Relaxed structures: Pm-3m NiAl(110) on Fm-3m Au(110)

2 cells of NiAl(110) on 2 of Au(110), with [1-1-1] along [1-1-2]; the film is strained by +1.8% and +1.8% in the plane and −0.8% along its normal. The learned potential PET-MAD placed the film on the substrate, for up to three pairs of terminations. DFT then relaxed up to 6 Å on each side of the interface, with the rest of the substrate held and the rest of the film rigid, and the same atoms of each slab alone.

The interface (12 Al, 16 Au and 12 Ni atoms), relaxed in r2SCAN+rVV10:
40
Lattice="2.9074 4.1116 0 -2.9074 4.1116 0 0 0 35.84" pbc="T T F"
Au -1.448 2.052 6.884
Au -1.447 6.164 6.884
Au -2.903 4.108 8.143
Au 0.004 4.108 8.143
Au -1.45 2.054 9.727
Au -1.45 6.166 9.727
Au -2.906 4.112 11.141
Au 0.001 4.112 11.141
Au 1.452 2.055 12.579
Au 1.452 6.166 12.579
Au -0.005 4.107 14.022
Au 2.902 4.107 14.022
Au 1.446 2.05 15.489
Au 1.446 6.162 15.489
Au -0.009 4.108 16.885
Au 2.898 4.106 16.885
Al -0.01 2.028 18.74
Al -0.01 6.14 18.74
Ni -1.463 4.079 19.041
Ni 1.444 4.079 19.041
Ni -1.464 6.137 20.826
Ni 1.444 6.137 20.826
Al -0.01 4.081 20.913
Al -0.01 8.193 20.913
Al -0.01 2.023 22.861
Ni -1.464 4.079 22.876
Ni 1.443 4.079 22.876
Al -0.01 6.135 22.861
Al -0.01 4.077 24.864
Ni -1.464 6.133 24.874
Ni 1.443 6.133 24.874
Al -0.01 8.189 24.864
Ni -1.465 4.079 26.825
Ni 1.443 4.079 26.825
Al -0.012 2.022 26.875
Al -0.012 6.134 26.875
Ni -1.464 6.136 28.773
Ni 1.443 6.136 28.773
Al -0.012 4.081 28.9
Al -0.012 8.193 28.9

The strained slab of Pm-3m NiAl(110) alone (12 Al and 12 Ni atoms), relaxed in r2SCAN+rVV10:
24
Lattice="2.9074 4.1116 0 -2.9074 4.1116 0 0 0 24" pbc="T T F"
Al -0.012 2.014 6.953
Al -0.012 6.126 6.953
Ni -1.466 4.07 7.118
Ni 1.442 4.07 7.118
Al -0.012 4.07 9.01
Ni -1.465 6.125 9.024
Ni 1.442 6.125 9.024
Al -0.012 8.181 9.01
Al -0.012 2.014 11.01
Ni -1.465 4.07 10.994
Ni 1.442 4.07 10.994
Al -0.012 6.126 11.01
Al -0.011 4.072 12.994
Ni -1.465 6.128 13.004
Ni 1.442 6.128 13.004
Al -0.011 8.183 12.994
Al -0.013 2.017 15.004
Ni -1.466 4.074 14.954
Ni 1.441 4.074 14.954
Al -0.013 6.128 15.004
Ni -1.465 6.131 16.903
Ni 1.442 6.131 16.903
Al -0.013 4.075 17.03
Al -0.013 8.187 17.03
